Relaxed structures from a DFT study of Ge (Fd-3m); under a constant hydrostatic pressure of 4 GPa, in tension along [111]

They can include metastable forms, forms that only their symmetry keeps from distorting, and reference structures, such as a clean host or a free molecule. Many lattices were held, and may come from another functional.

The crystal (Ge), relaxed in r2SCAN with its tensile strain held at 1% and its other strains free, under a hydrostatic pressure of 4 GPa:
{"group": "R-3m", "cell": {"a": 3.943, "c": 9.774}, "sites": [["Ge", "6c", 0, 0, 0.1245]]}

The crystal (Ge), relaxed in r2SCAN with its tensile strain held at 2.5% and its other strains free, under a hydrostatic pressure of 4 GPa:
{"group": "R-3m", "cell": {"a": 3.934, "c": 9.919}, "sites": [["Ge", "6c", 0, 0, 0.1238]]}

The crystal (Ge), relaxed in r2SCAN with its tensile strain held at 5% and its other strains free, under a hydrostatic pressure of 4 GPa:
{"group": "R-3m", "cell": {"a": 3.921, "c": 10.161}, "sites": [["Ge", "6c", 0, 0, 0.3772]]}

The crystal (Ge), relaxed in r2SCAN with its tensile strain held at 7.5% and its other strains free, under a hydrostatic pressure of 4 GPa:
{"group": "R-3m", "cell": {"a": 3.909, "c": 10.403}, "sites": [["Ge", "6c", 0, 0, 0.1221]]}

The crystal (Ge), relaxed in r2SCAN with its tensile strain held at 10% and its other strains free, under a hydrostatic pressure of 4 GPa:
{"group": "R-3m", "cell": {"a": 3.9, "c": 10.645}, "sites": [["Ge", "6c", 0, 0, 0.3782]]}

The crystal (Ge), relaxed in r2SCAN with its tensile strain held at 12.5% and its other strains free, under a hydrostatic pressure of 4 GPa:
{"group": "R-3m", "cell": {"a": 3.89, "c": 10.887}, "sites": [["Ge", "6c", 0, 0, 0.3786]]}

The crystal (Ge), relaxed in r2SCAN with its tensile strain held at 15% and its other strains free, under a hydrostatic pressure of 4 GPa:
{"group": "R-3m", "cell": {"a": 3.881, "c": 11.129}, "sites": [["Ge", "6c", 0, 0, 0.1213]]}

The crystal (Ge), relaxed in r2SCAN with its tensile strain held at 17.5% and its other strains free, under a hydrostatic pressure of 4 GPa:
{"group": "R-3m", "cell": {"a": 3.866, "c": 11.371}, "sites": [["Ge", "6c", 0, 0, 0.3788]]}

The crystal (Ge), relaxed in r2SCAN with its tensile strain held at 22.5% and its other strains free, under a hydrostatic pressure of 4 GPa:
{"group": "R-3m", "cell": {"a": 3.837, "c": 11.854}, "sites": [["Ge", "6c", 0, 0, 0.1218]]}

The crystal (Ge), relaxed in r2SCAN with its tensile strain held at 25% and its other strains free, under a hydrostatic pressure of 4 GPa:
{"group": "R-3m", "cell": {"a": 3.821, "c": 12.096}, "sites": [["Ge", "6c", 0, 0, 0.3781]]}

The crystal (Ge), relaxed in r2SCAN with its tensile strain held at 20% and its other strains free, under a hydrostatic pressure of 4 GPa:
{"group": "R-3m", "cell": {"a": 3.852, "c": 11.612}, "sites": [["Ge", "6c", 0, 0, 0.1214]]}

The crystal (Ge), relaxed in PBEsol with its tensile strain held at 1% and its other strains free, under a hydrostatic pressure of 4 GPa:
{"group": "R-3m", "cell": {"a": 3.936, "c": 9.757}, "sites": [["Ge", "6c", 0, 0, 0.3756]]}

The crystal (Ge), relaxed in PBEsol with its tensile strain held at 2.5% and its other strains free, under a hydrostatic pressure of 4 GPa:
{"group": "R-3m", "cell": {"a": 3.926, "c": 9.902}, "sites": [["Ge", "6c", 0, 0, 0.1237]]}

The crystal (Ge), relaxed in PBEsol with its tensile strain held at 5% and its other strains free, under a hydrostatic pressure of 4 GPa:
{"group": "R-3m", "cell": {"a": 3.91, "c": 10.143}, "sites": [["Ge", "6c", 0, 0, 0.3774]]}

The crystal (Ge), relaxed in PBEsol with its tensile strain held at 7.5% and its other strains free, under a hydrostatic pressure of 4 GPa:
{"group": "R-3m", "cell": {"a": 3.897, "c": 10.385}, "sites": [["Ge", "6c", 0, 0, 0.1217]]}

The crystal (Ge), relaxed in PBEsol with its tensile strain held at 10% and its other strains free, under a hydrostatic pressure of 4 GPa:
{"group": "R-3m", "cell": {"a": 3.885, "c": 10.626}, "sites": [["Ge", "6c", 0, 0, 0.1212]]}

The crystal (Ge), relaxed in PBEsol with its tensile strain held at 12.5% and its other strains free, under a hydrostatic pressure of 4 GPa:
{"group": "R-3m", "cell": {"a": 3.873, "c": 10.868}, "sites": [["Ge", "6c", 0, 0, 0.1206]]}

The crystal (Ge), relaxed in PBEsol with its tensile strain held at 15% and its other strains free, under a hydrostatic pressure of 4 GPa:
{"group": "R-3m", "cell": {"a": 3.858, "c": 11.109}, "sites": [["Ge", "6c", 0, 0, 0.12]]}

The crystal (Ge), relaxed in PBEsol with its tensile strain held at 17.5% and its other strains free, under a hydrostatic pressure of 4 GPa:
{"group": "R-3m", "cell": {"a": 3.84, "c": 11.351}, "sites": [["Ge", "6c", 0, 0, 0.3802]]}

The crystal (Ge), relaxed in PBEsol with its tensile strain held at 22.5% and its other strains free, under a hydrostatic pressure of 4 GPa:
{"group": "R-3m", "cell": {"a": 3.792, "c": 11.834}, "sites": [["Ge", "6c", 0, 0, 0.3807]]}

The crystal (Ge), relaxed in PBEsol with its tensile strain held at 25% and its other strains free, under a hydrostatic pressure of 4 GPa:
{"group": "R-3m", "cell": {"a": 3.764, "c": 12.075}, "sites": [["Ge", "6c", 0, 0, 0.1187]]}

The crystal (Ge), relaxed in PBEsol with its tensile strain held at 20% and its other strains free, under a hydrostatic pressure of 4 GPa:
{"group": "R-3m", "cell": {"a": 3.815, "c": 11.592}, "sites": [["Ge", "6c", 0, 0, 0.3806]]}

The crystal (Ge), relaxed in RPBE with its tensile strain held at 1% and its other strains free, under a hydrostatic pressure of 4 GPa:
{"group": "R-3m", "cell": {"a": 4.02, "c": 9.959}, "sites": [["Ge", "6c", 0, 0, 0.3755]]}

The crystal (Ge), relaxed in RPBE with its tensile strain held at 2.5% and its other strains free, under a hydrostatic pressure of 4 GPa:
{"group": "R-3m", "cell": {"a": 4.011, "c": 10.107}, "sites": [["Ge", "6c", 0, 0, 0.3762]]}

The crystal (Ge), relaxed in RPBE with its tensile strain held at 5% and its other strains free, under a hydrostatic pressure of 4 GPa:
{"group": "R-3m", "cell": {"a": 3.997, "c": 10.354}, "sites": [["Ge", "6c", 0, 0, 0.1228]]}

The crystal (Ge), relaxed in RPBE with its tensile strain held at 7.5% and its other strains free, under a hydrostatic pressure of 4 GPa:
{"group": "R-3m", "cell": {"a": 3.985, "c": 10.6}, "sites": [["Ge", "6c", 0, 0, 0.3779]]}

The crystal (Ge), relaxed in RPBE with its tensile strain held at 10% and its other strains free, under a hydrostatic pressure of 4 GPa:
{"group": "R-3m", "cell": {"a": 3.973, "c": 10.847}, "sites": [["Ge", "6c", 0, 0, 0.3784]]}

The crystal (Ge), relaxed in RPBE with its tensile strain held at 12.5% and its other strains free, under a hydrostatic pressure of 4 GPa:
{"group": "R-3m", "cell": {"a": 3.961, "c": 11.093}, "sites": [["Ge", "6c", 0, 0, 0.3789]]}

The crystal (Ge), relaxed in RPBE with its tensile strain held at 15% and its other strains free, under a hydrostatic pressure of 4 GPa:
{"group": "R-3m", "cell": {"a": 3.948, "c": 11.34}, "sites": [["Ge", "6c", 0, 0, 0.1208]]}

The crystal (Ge), relaxed in RPBE with its tensile strain held at 17.5% and its other strains free, under a hydrostatic pressure of 4 GPa:
{"group": "R-3m", "cell": {"a": 3.936, "c": 11.587}, "sites": [["Ge", "6c", 0, 0, 0.3792]]}

The crystal (Ge), relaxed in RPBE with its tensile strain held at 22.5% and its other strains free, under a hydrostatic pressure of 4 GPa:
{"group": "R-3m", "cell": {"a": 3.901, "c": 12.08}, "sites": [["Ge", "6c", 0, 0, 0.379]]}

The crystal (Ge), relaxed in RPBE with its tensile strain held at 25% and its other strains free, under a hydrostatic pressure of 4 GPa:
{"group": "R-3m", "cell": {"a": 3.876, "c": 12.326}, "sites": [["Ge", "6c", 0, 0, 0.3792]]}

The crystal (Ge), relaxed in RPBE with its tensile strain held at 20% and its other strains free, under a hydrostatic pressure of 4 GPa:
{"group": "R-3m", "cell": {"a": 3.918, "c": 11.833}, "sites": [["Ge", "6c", 0, 0, 0.3792]]}
